Relaxed structures from a DFT study of Ta in place of Ti at the head-to-tail 90° domain wall on (101) in tetragonal PbTiO3

They can include metastable forms and reference structures, such as a clean host or a free molecule. Learned potentials proposed many of the starting structures, and made any amorphous part.

The defect with the wall at one place (O156Pb52TaTi51, charge +1), relaxed in r2SCAN+rVV10:
260
Lattice="5.7218 7.7498 0 -5.7218 7.7498 0 3.3436 -0.0001 37.0891" pbc="T T T"
O -4.193 5.813 0.412
O 1.529 5.813 0.412
O -4.193 9.688 0.412
O 1.528 9.688 0.412
O -1.323 1.938 0.471
O -1.323 5.813 0.471
O -1.323 9.688 0.471
O -1.323 13.563 0.471
O 0.127 3.876 1.838
O 0.127 7.751 1.838
O 5.849 7.751 1.838
O 0.127 11.626 1.838
Ti -0.06 1.938 2.095
Ti -0.06 5.813 2.095
Ti -0.06 9.688 2.095
Ti -0.06 13.563 2.095
Pb 2.705 3.876 2.223
Pb -3.017 7.751 2.222
Pb 2.705 7.751 2.223
Pb 2.705 11.625 2.222
O 1.478 1.938 3.274
O -1.383 5.813 3.288
O 1.478 5.813 3.274
O 4.34 5.813 3.288
O -1.383 9.688 3.288
O 1.478 9.688 3.274
O 4.339 9.688 3.288
O 1.478 13.563 3.273
O 2.797 3.876 4.691
O -2.925 7.751 4.691
O 2.797 7.75 4.691
O 2.797 11.625 4.691
Ti -3.176 5.813 4.954
Ti 2.545 5.813 4.955
Ti -3.176 9.688 4.954
Ti 2.545 9.688 4.954
Pb -0.432 3.875 5.06
Pb -0.432 7.751 5.06
Pb 5.29 7.75 5.06
Pb -0.432 11.626 5.06
O 1.239 1.938 6.137
O -1.615 5.813 6.131
O 1.239 5.813 6.138
O 4.107 5.813 6.131
O -1.615 9.688 6.131
O 1.239 9.688 6.137
O 4.107 9.688 6.131
O 1.239 13.563 6.136
O -0.305 3.876 7.556
O -0.305 7.75 7.556
O 5.417 7.751 7.556
O -0.305 11.625 7.556
Ti -0.568 1.938 7.807
Ti -0.566 5.813 7.807
Ti -0.568 9.688 7.807
Ti -0.566 13.563 7.807
Pb 2.174 3.877 7.919
Pb 2.174 7.75 7.919
Pb -3.548 7.751 7.917
Pb 2.173 11.625 7.917
O 1.006 1.939 8.984
O -1.867 5.813 8.999
O 1.006 5.813 8.986
O 3.856 5.813 8.999
O -1.868 9.689 8.998
O 1.006 9.688 8.984
O 3.854 9.687 8.998
O 1.008 13.563 8.982
O 2.309 3.876 10.413
O -3.413 7.751 10.412
O 2.309 7.751 10.413
O 2.309 11.625 10.412
Ti 2.05 1.939 10.66
Ti 2.051 5.813 10.665
Ti 2.049 9.687 10.66
Ti 2.053 13.563 10.658
Pb -0.935 3.879 10.759
Pb -0.935 7.747 10.759
Pb 4.786 7.748 10.764
Pb -0.936 11.628 10.764
O 0.74 1.939 11.849
O -2.1 5.813 11.843
O 3.62 5.813 11.845
O -2.101 9.686 11.842
O 0.74 9.688 11.849
O 3.621 9.69 11.842
O 0.741 13.563 11.843
O 0.742 5.813 11.853
O -0.785 3.879 13.258
O -0.785 7.747 13.259
O 4.938 7.753 13.264
O -0.784 11.623 13.264
Ti -0.999 5.813 13.514
Ti 4.724 5.813 13.516
Ti -1.001 9.679 13.501
Ti 4.721 9.697 13.501
Pb 1.738 3.882 13.601
Pb 1.738 7.744 13.601
Pb -3.988 7.752 13.58
Pb 1.734 11.624 13.58
O 0.542 1.94 14.671
O -2.336 5.813 14.717
O 0.545 5.813 14.678
O 3.4 5.814 14.73
O -2.323 9.697 14.719
O 0.542 9.687 14.671
O 3.399 9.679 14.719
O 0.552 13.563 14.652
O 1.919 3.882 16.08
O 1.918 7.745 16.079
O -3.831 7.751 16.066
O 1.891 11.625 16.066
Ti 1.928 1.929 16.326
Ti 1.951 5.813 16.344
Pb 4.784 7.839 16.347
Ti 1.928 9.697 16.326
Pb -0.937 11.536 16.347
Ti 1.95 13.563 16.296
Pb -0.902 3.896 16.43
Pb -0.902 7.729 16.43
O 0.455 1.946 17.503
O -2.391 5.813 17.488
O 0.475 5.813 17.515
O 3.364 5.814 17.536
O -2.389 9.681 17.499
O 0.455 9.68 17.503
O 3.333 9.694 17.499
O 0.457 13.563 17.496
O -0.917 3.88 18.899
O -0.917 7.746 18.898
O 4.796 7.767 18.884
O -0.926 11.609 18.884
Ta 4.966 5.813 19.1
Ti -0.709 5.813 19.181
Ti -0.725 9.669 19.164
Ti 4.997 9.707 19.164
Pb 2.165 3.813 19.309
Pb -3.442 7.754 19.294
Pb 2.165 7.812 19.309
Pb 2.28 11.621 19.294
O 0.605 1.953 20.335
O -2.254 5.813 20.342
O 3.453 5.813 20.345
O -2.263 9.687 20.337
O 0.605 9.673 20.335
O 3.459 9.688 20.337
O 0.61 5.813 20.356
O 0.614 13.563 20.351
O 2.143 3.874 21.756
O -3.571 7.753 21.762
O 2.143 7.752 21.756
O 2.151 11.623 21.762
Ti 2.385 13.563 22.044
Ti 2.388 1.935 22.051
Ti 2.368 5.813 22.053
Ti 2.388 9.691 22.051
Pb -0.373 3.875 22.189
Pb -0.373 7.751 22.189
Pb 5.36 7.762 22.198
Pb -0.362 11.614 22.198
O 0.834 1.937 23.211
O -2.021 5.813 23.214
O 0.829 5.813 23.215
O 3.694 5.813 23.209
O -2.015 9.69 23.214
O 0.834 9.689 23.211
O 3.707 9.686 23.215
O 0.831 13.563 23.209
O -0.466 3.876 24.637
O -0.466 7.75 24.637
O 5.256 7.751 24.634
O -0.466 11.625 24.634
Ti -0.224 5.813 24.925
Ti 5.502 5.813 24.919
Ti -0.222 9.685 24.924
Ti 5.5 9.69 24.924
Pb 2.751 3.877 25.051
Pb -2.973 7.749 25.051
Pb 2.751 7.749 25.051
Pb 2.748 11.627 25.051
O 1.095 1.938 26.088
O -1.78 5.813 26.081
O 1.094 5.813 26.088
O 3.944 5.813 26.079
O -1.778 9.689 26.081
O 1.095 9.688 26.088
O 3.944 9.687 26.081
O 1.095 13.563 26.084
O 2.643 3.876 27.506
O -3.079 7.75 27.505
O 2.643 7.75 27.506
O 2.643 11.625 27.505
Ti 2.889 1.938 27.786
Ti 2.889 5.813 27.786
Ti 2.888 9.688 27.786
Ti 2.888 13.563 27.788
Pb 0.141 3.876 27.917
Pb 0.141 7.75 27.917
Pb 5.862 7.751 27.916
Pb 0.14 11.625 27.916
O 1.329 1.938 28.949
O 1.33 5.813 28.949
O 1.329 9.688 28.949
O 1.329 13.563 28.948
O -1.519 5.813 28.956
O 4.203 5.813 28.955
O -1.519 9.688 28.955
O 4.203 9.688 28.955
O 0.027 3.875 30.374
O 0.027 7.75 30.374
O 5.749 7.75 30.373
O 0.027 11.625 30.373
Ti 0.274 5.813 30.651
Ti 5.995 5.813 30.651
Ti 0.274 9.688 30.651
Ti 5.996 9.688 30.651
Pb 3.251 3.875 30.773
Pb -2.471 7.75 30.774
Pb 3.251 7.75 30.773
Pb 3.251 11.625 30.774
O 1.588 1.938 31.821
O -1.288 5.813 31.815
O 1.588 5.813 31.822
O 4.434 5.813 31.814
O -1.288 9.688 31.815
O 1.588 9.688 31.821
O 4.434 9.688 31.815
O 1.588 13.563 31.821
O 3.129 3.875 33.239
O -2.593 7.75 33.239
O 3.128 7.75 33.239
O 3.128 11.625 33.239
Ti 3.366 1.938 33.512
Ti 3.366 5.813 33.511
Ti 3.366 9.688 33.511
Ti 3.366 13.563 33.511
Pb 0.629 3.875 33.626
Pb 0.629 7.75 33.626
Pb 6.351 7.75 33.626
Pb 0.629 11.625 33.626
O 1.807 1.938 34.674
O -1.038 5.813 34.69
O 1.807 5.813 34.674
O 4.684 5.813 34.69
O -1.038 9.688 34.69
O 1.807 9.688 34.674
O 4.684 9.688 34.69
O 1.807 13.563 34.674
O 0.484 3.875 36.085
O 0.484 7.75 36.085
O 6.206 7.75 36.085
O 0.484 11.625 36.085
Ti 0.661 5.813 36.367
Ti 6.383 5.813 36.367
Ti 0.661 9.688 36.367
Ti 6.383 9.688 36.367
Pb 3.639 3.876 36.453
Pb -2.083 7.751 36.453
Pb 3.639 7.75 36.453
Pb 3.639 11.625 36.453

The defect with the wall at one place (O156Pb52TaTi51, charge +1), relaxed in r2SCAN+rVV10:
260
Lattice="5.7218 7.7498 0 -5.7218 7.7498 0 3.1135 -0.0001 37.0891" pbc="T T T"
O 1.321 1.938 0.411
O 1.321 5.813 0.411
O 1.321 9.688 0.411
O 1.321 13.563 0.411
O -1.531 5.813 0.469
O 4.191 5.813 0.469
O -1.531 9.688 0.469
O 4.191 9.688 0.469
O -0.08 3.876 1.835
O -0.08 7.75 1.835
O 5.642 7.75 1.835
O -0.08 11.625 1.835
Ti -0.269 1.938 2.09
Ti -0.269 5.813 2.09
Ti -0.269 9.688 2.09
Ti -0.269 13.563 2.09
Pb 2.495 3.876 2.216
Pb -3.227 7.751 2.216
Pb 2.494 7.751 2.216
Pb 2.495 11.626 2.216
O 1.271 1.938 3.27
O -1.589 5.813 3.285
O 1.271 5.813 3.27
O 4.133 5.813 3.285
O -1.589 9.688 3.285
O 1.271 9.688 3.269
O 4.133 9.688 3.285
O 1.271 13.563 3.269
O 2.59 3.876 4.687
O -3.132 7.751 4.687
O 2.59 7.751 4.687
O 2.59 11.626 4.687
Ti -3.385 5.813 4.947
Ti 2.337 5.813 4.948
Ti -3.385 9.688 4.947
Ti 2.337 9.688 4.947
Pb -0.641 3.876 5.052
Pb -0.641 7.751 5.052
Pb 5.081 7.751 5.051
Pb -0.641 11.626 5.051
O 1.032 1.939 6.133
O -1.823 5.813 6.125
O 1.032 5.813 6.133
O 3.899 5.813 6.125
O -1.822 9.688 6.125
O 1.032 9.688 6.133
O 3.9 9.688 6.125
O 1.031 13.563 6.133
O -0.514 3.876 7.551
O -0.514 7.75 7.551
O 5.208 7.751 7.551
O -0.514 11.625 7.551
Ti -0.778 5.813 7.799
Ti 4.944 5.813 7.798
Ti -0.779 9.688 7.798
Ti 4.943 9.688 7.798
Pb 1.963 3.876 7.91
Pb 1.962 7.75 7.91
Pb -3.759 7.751 7.91
Pb 1.962 11.625 7.91
O 0.795 1.939 8.978
O -2.077 5.813 8.993
O 0.795 5.813 8.979
O 3.646 5.813 8.992
O -2.078 9.688 8.991
O 0.795 9.688 8.978
O 3.644 9.688 8.991
O 0.796 13.563 8.976
O 2.096 3.876 10.408
O -3.628 7.751 10.407
O 2.095 7.751 10.407
O 2.094 11.625 10.407
Ti 1.829 1.939 10.652
Ti 1.831 5.813 10.656
Ti 1.829 9.687 10.652
Ti 1.83 13.563 10.652
Pb -1.153 3.88 10.751
Pb -1.154 7.746 10.751
Pb 4.568 7.749 10.752
Pb -1.154 11.628 10.752
O 0.523 1.942 11.843
O -2.32 5.813 11.837
O 0.527 5.813 11.847
O 3.405 5.814 11.834
O -2.318 9.685 11.832
O 0.523 9.685 11.843
O 3.404 9.691 11.832
O 0.522 13.563 11.838
O -1.013 3.881 13.259
O -1.012 7.746 13.259
O 4.712 7.754 13.262
O -1.01 11.623 13.261
Ti -1.257 5.813 13.506
Ti 4.475 5.813 13.5
Ti -1.25 9.681 13.489
Ti 4.472 9.695 13.489
Pb 1.479 3.88 13.601
Pb 1.479 7.747 13.601
Pb -4.24 7.753 13.591
Pb 1.482 11.623 13.591
O 0.309 1.946 14.677
O -2.577 5.813 14.701
O 0.309 5.813 14.694
O 3.165 5.814 14.706
O -2.56 9.696 14.697
O 0.309 9.681 14.677
O 3.162 9.68 14.697
O 0.319 13.563 14.661
O 1.657 3.88 16.087
O 1.656 7.747 16.087
O -4.094 7.75 16.073
O 1.628 11.626 16.074
Ti 1.472 1.927 16.347
Pb 4.205 7.819 16.34
Ti 1.471 9.7 16.347
Pb -1.516 11.559 16.34
Ti 1.501 13.563 16.322
Pb -1.477 3.882 16.422
Ti 1.485 5.813 16.353
Pb -1.477 7.744 16.422
O 0.095 1.951 17.537
O -2.749 5.813 17.483
O 0.115 5.813 17.544
O 3.011 5.814 17.52
O -2.749 9.679 17.49
O 0.095 9.676 17.537
O 2.973 9.697 17.49
O 0.102 13.563 17.531
O 4.377 3.858 18.901
O -1.343 7.745 18.91
O 4.378 7.768 18.901
O 4.379 11.631 18.91
Ta 4.532 5.813 19.103
Ti -1.142 5.813 19.18
Ti -1.157 9.669 19.166
Ti 4.565 9.707 19.166
Pb 1.733 3.812 19.318
Pb -3.873 7.753 19.31
Pb 1.732 7.815 19.318
Pb 1.849 11.622 19.31
O 3.025 1.938 20.342
O 3.023 5.814 20.348
O 0.168 9.669 20.348
O 3.025 9.688 20.342
O 5.89 9.707 20.349
O 3.035 13.563 20.347
O 0.173 5.814 20.365
O 5.903 5.813 20.365
O 1.709 3.875 21.761
O 1.709 7.751 21.761
O 7.439 7.754 21.768
O 1.717 11.622 21.768
Ti 1.953 13.563 22.05
Ti 1.957 1.937 22.057
Ti 1.937 5.813 22.059
Ti 1.957 9.689 22.057
Pb -0.8 3.875 22.188
Pb -0.8 7.751 22.188
Pb 4.934 7.761 22.197
Pb -0.788 11.614 22.197
O 3.274 1.941 23.22
O 0.398 5.813 23.22
O 3.261 5.813 23.215
O 6.121 5.813 23.216
O 0.402 9.688 23.218
O 3.274 9.684 23.221
O 6.124 9.688 23.217
O 3.266 13.563 23.22
O 4.822 3.875 24.64
O -0.901 7.75 24.643
O 4.822 7.75 24.64
O 4.82 11.625 24.643
Ti -0.658 5.813 24.928
Ti 5.068 5.813 24.922
Ti -0.655 9.685 24.927
Ti 5.066 9.69 24.926
Pb 2.319 3.877 25.053
Pb -3.406 7.749 25.053
Pb 2.319 7.748 25.053
Pb 2.316 11.627 25.053
O 3.508 1.939 26.085
O 0.658 5.813 26.093
O 3.508 5.813 26.083
O 6.382 5.813 26.09
O 0.659 9.687 26.093
O 3.508 9.687 26.085
O 6.381 9.688 26.093
O 3.506 13.563 26.085
O 2.206 3.876 27.51
O 2.206 7.75 27.51
O 7.928 7.75 27.509
O 2.206 11.625 27.509
Ti 2.452 1.938 27.787
Ti 2.453 5.813 27.787
Ti 2.452 9.688 27.787
Ti 2.451 13.563 27.789
Pb -0.295 3.875 27.916
Pb -0.295 7.75 27.916
Pb 5.426 7.751 27.915
Pb -0.296 11.625 27.915
O 3.765 1.938 28.958
O 0.893 5.813 28.952
O 3.766 5.813 28.958
O 6.613 5.813 28.951
O 0.892 9.688 28.951
O 3.765 9.688 28.958
O 6.614 9.688 28.951
O 3.765 13.563 28.959
O 5.31 3.875 30.376
O -0.411 7.75 30.376
O 5.31 7.75 30.375
O 5.31 11.625 30.376
Ti -0.164 5.813 30.65
Ti 5.558 5.813 30.65
Ti -0.164 9.688 30.65
Ti 5.558 9.688 30.65
Pb 2.814 3.875 30.771
Pb -2.908 7.75 30.772
Pb 2.814 7.751 30.771
Pb 2.814 11.625 30.771
O 3.995 1.938 31.815
O 1.15 5.813 31.823
O 3.995 5.813 31.815
O 6.871 5.813 31.822
O 1.15 9.688 31.823
O 3.995 9.688 31.815
O 6.871 9.688 31.823
O 3.995 13.563 31.815
O 2.689 3.875 33.24
O 2.689 7.75 33.24
O 8.411 7.75 33.24
O 2.689 11.625 33.24
Ti 2.928 1.938 33.51
Ti 2.928 5.813 33.51
Ti 2.928 9.688 33.51
Ti 2.928 13.563 33.51
Pb 0.191 3.875 33.622
Pb 0.191 7.75 33.622
Pb 5.913 7.75 33.622
Pb 0.191 11.625 33.622
O 4.245 1.938 34.69
O 1.369 5.813 34.673
O 4.245 5.813 34.69
O 7.09 5.813 34.673
O 1.368 9.688 34.673
O 4.245 9.688 34.69
O 7.09 9.688 34.673
O 4.245 13.563 34.69
O 5.767 3.875 36.084
O 0.045 7.75 36.084
O 5.767 7.75 36.084
O 5.767 11.625 36.084
Pb 3.201 3.875 36.447
Ti 0.223 5.813 36.364
Ti 5.944 5.813 36.364
Pb -2.521 7.75 36.447
Pb 3.201 7.75 36.447
Ti 0.222 9.688 36.364
Ti 5.944 9.688 36.364
Pb 3.201 11.626 36.447

The defect with the wall at one place (O156Pb52TaTi51, charge +1), relaxed in r2SCAN+rVV10:
260
Lattice="5.7218 7.7498 0 -5.7218 7.7498 0 2.8701 -0.0001 37.0891" pbc="T T T"
O 1.315 1.938 0.407
O 1.315 5.813 0.407
O 1.315 9.688 0.407
O 1.315 13.563 0.407
O -1.538 5.813 0.466
O 4.184 5.813 0.465
O -1.538 9.688 0.465
O 4.184 9.688 0.465
O -0.087 3.876 1.831
O -0.087 7.751 1.832
O 5.636 7.751 1.831
O -0.087 11.626 1.831
Ti -0.273 1.939 2.087
Ti -0.273 5.814 2.087
Ti -0.273 9.689 2.087
Ti -0.273 13.564 2.087
Pb 2.492 3.877 2.214
Pb -3.229 7.752 2.214
Pb 2.492 7.752 2.214
Pb 2.493 11.627 2.214
O 1.265 1.939 3.267
O -1.595 5.814 3.281
O 1.264 5.814 3.268
O 4.126 5.814 3.281
O -1.596 9.689 3.281
O 1.264 9.689 3.267
O 4.126 9.689 3.281
O 1.265 13.564 3.267
O 2.585 3.877 4.684
O -3.137 7.751 4.684
O 2.585 7.751 4.684
O 2.585 11.626 4.684
Ti -3.389 5.814 4.946
Ti 2.333 5.814 4.946
Ti -3.389 9.689 4.946
Ti 2.333 9.689 4.946
Pb -0.645 3.876 5.05
Pb -0.645 7.752 5.05
Pb 5.077 7.752 5.05
Pb -0.645 11.626 5.05
O 1.028 1.939 6.131
O -1.826 5.814 6.123
O 1.027 5.814 6.131
O 3.895 5.814 6.123
O -1.826 9.689 6.122
O 1.028 9.689 6.131
O 3.895 9.689 6.122
O 1.028 13.564 6.131
O -0.516 3.877 7.548
O -0.515 7.751 7.548
O 5.206 7.751 7.548
O -0.516 11.626 7.548
Ti -0.779 1.939 7.797
Ti -0.778 5.814 7.797
Ti -0.779 9.689 7.797
Ti -0.779 13.564 7.797
Pb 1.962 3.876 7.911
Pb -3.76 7.752 7.91
Pb 1.962 7.751 7.911
Pb 1.962 11.626 7.91
O 0.793 1.939 8.978
O -2.078 5.814 8.989
O 0.793 5.814 8.979
O 3.644 5.814 8.989
O -2.079 9.688 8.988
O 0.793 9.689 8.978
O 3.643 9.689 8.988
O 0.793 13.564 8.978
O 2.101 3.876 10.406
O -3.623 7.751 10.405
O 2.1 7.752 10.406
O 2.099 11.626 10.405
Ti 1.834 1.939 10.652
Ti 1.836 5.814 10.653
Ti 1.833 9.689 10.652
Ti 1.834 13.564 10.652
Pb -1.148 3.879 10.75
Pb -1.148 7.748 10.75
Pb 4.574 7.749 10.754
Pb -1.148 11.628 10.754
O 0.534 1.942 11.846
O -2.311 5.814 11.831
O 0.537 5.814 11.847
O 3.413 5.814 11.83
O -2.31 9.687 11.829
O 0.534 9.686 11.846
O 3.412 9.69 11.828
O 0.535 13.564 11.845
O -1.002 3.88 13.257
O -1.002 7.747 13.257
O 4.721 7.753 13.262
O -1.002 11.624 13.262
Ti -1.265 5.813 13.499
Ti 4.466 5.813 13.5
Ti -1.254 9.683 13.489
Ti 4.468 9.694 13.489
Pb 1.472 3.875 13.604
Pb -4.248 7.748 13.61
Pb 1.472 7.752 13.604
Pb 1.474 11.628 13.61
O 0.31 1.943 14.687
O -2.573 5.813 14.691
O 0.31 5.813 14.695
O 3.161 5.814 14.696
O -2.558 9.695 14.691
O 0.31 9.685 14.687
O 3.164 9.682 14.691
O 0.314 13.563 14.684
O 1.638 3.879 16.102
O -4.111 7.748 16.1
O 1.637 7.748 16.102
O 1.612 11.628 16.1
Ti 1.394 1.933 16.366
Pb -1.587 3.883 16.433
Ti 1.393 5.813 16.352
Pb -1.588 7.742 16.433
Pb 4.118 7.816 16.359
Ti 1.394 9.693 16.366
Pb -1.603 11.559 16.36
Ti 1.404 13.562 16.361
O -2.783 5.813 17.507
O 2.974 5.815 17.523
O -2.774 9.681 17.507
O 2.948 9.695 17.507
O 0.064 1.955 17.559
O 0.074 5.813 17.555
O 0.063 9.674 17.559
O 0.057 13.562 17.569
O 4.312 3.858 18.912
O -1.422 7.746 18.919
O 4.316 7.768 18.911
O 4.299 11.629 18.92
Ta 4.327 5.813 19.123
Ti -1.384 5.812 19.188
Ti -1.39 9.673 19.18
Ti 4.332 9.701 19.18
Pb 1.403 3.83 19.318
Pb -4.165 7.772 19.325
Pb 1.402 7.792 19.318
Pb 1.557 11.6 19.325
O 0.019 5.813 20.346
O 0.018 9.67 20.341
O 5.74 9.706 20.341
O 2.868 1.934 20.359
O 2.877 5.815 20.376
O 5.765 5.813 20.364
O 2.869 9.69 20.359
O 2.875 13.563 20.364
O 1.5 3.877 21.758
O 1.498 7.748 21.759
O 7.231 7.756 21.762
O 1.51 11.619 21.762
Ti 1.715 13.562 22.045
Ti 1.722 1.943 22.053
Ti 1.707 5.812 22.058
Ti 1.722 9.681 22.053
Pb -1.045 3.876 22.186
Pb -1.045 7.748 22.186
Pb 4.694 7.763 22.195
Pb -1.028 11.609 22.195
O 3.046 1.944 23.219
O 0.171 5.812 23.216
O 3.033 5.813 23.221
O 5.898 5.812 23.213
O 0.178 9.688 23.214
O 3.046 9.68 23.22
O 5.9 9.688 23.214
O 3.037 13.562 23.217
O 4.592 3.874 24.634
O -1.133 7.75 24.635
O 4.593 7.75 24.633
O 4.589 11.624 24.635
Ti -0.893 5.812 24.923
Ti 4.832 5.812 24.919
Ti -0.891 9.685 24.923
Ti 4.831 9.689 24.924
Pb 2.083 3.876 25.05
Pb -3.642 7.748 25.048
Pb 2.083 7.748 25.05
Pb 2.08 11.626 25.048
O 3.276 1.938 26.082
O 0.425 5.812 26.087
O 3.277 5.812 26.081
O 6.149 5.812 26.085
O 0.426 9.686 26.088
O 3.276 9.686 26.082
O 6.148 9.688 26.088
O 3.274 13.562 26.081
O 1.971 3.875 27.505
O 1.971 7.749 27.506
O 7.692 7.75 27.504
O 1.971 11.624 27.504
Ti 2.214 1.937 27.784
Ti 2.215 5.812 27.785
Ti 2.214 9.687 27.784
Ti 2.213 13.562 27.785
Pb -0.534 3.875 27.913
Pb -0.533 7.75 27.913
Pb 5.188 7.75 27.912
Pb -0.534 11.624 27.912
O 0.655 5.812 28.947
O 6.376 5.812 28.947
O 0.654 9.687 28.947
O 6.376 9.687 28.947
O 3.528 1.937 28.954
O 3.529 5.812 28.955
O 3.528 9.687 28.954
O 3.528 13.562 28.954
O 5.071 3.875 30.371
O -0.651 7.75 30.371
O 5.071 7.75 30.37
O 5.071 11.625 30.371
Ti -0.406 5.812 30.646
Ti 5.315 5.812 30.646
Ti -0.406 9.687 30.646
Ti 5.315 9.687 30.646
Pb 2.57 3.875 30.768
Pb -3.151 7.75 30.768
Pb 2.57 7.75 30.768
Pb 2.57 11.625 30.768
O 3.753 1.938 31.811
O 0.908 5.812 31.819
O 3.753 5.812 31.812
O 6.63 5.812 31.818
O 0.908 9.687 31.818
O 3.753 9.687 31.811
O 6.63 9.687 31.818
O 3.753 13.562 31.811
O 2.445 3.875 33.235
O 2.445 7.75 33.234
O 8.166 7.75 33.234
O 2.445 11.625 33.234
Ti 2.681 1.938 33.506
Ti 2.681 5.813 33.506
Ti 2.681 9.688 33.506
Ti 2.681 13.563 33.505
Pb -0.056 3.876 33.619
Pb -0.056 7.751 33.619
Pb 5.666 7.751 33.619
Pb -0.056 11.626 33.619
O 3.998 1.938 34.686
O 1.122 5.813 34.669
O 3.998 5.813 34.685
O 6.844 5.813 34.669
O 1.122 9.688 34.669
O 3.998 9.688 34.685
O 6.844 9.688 34.669
O 3.998 13.563 34.685
O 5.518 3.876 36.079
O -0.204 7.751 36.079
O 5.518 7.75 36.079
O 5.518 11.625 36.079
Pb 2.953 3.876 36.445
Ti -0.026 5.813 36.361
Ti 5.696 5.814 36.361
Pb -2.769 7.751 36.445
Pb 2.953 7.751 36.445
Ti -0.026 9.688 36.361
Ti 5.696 9.688 36.361
Pb 2.953 11.626 36.445
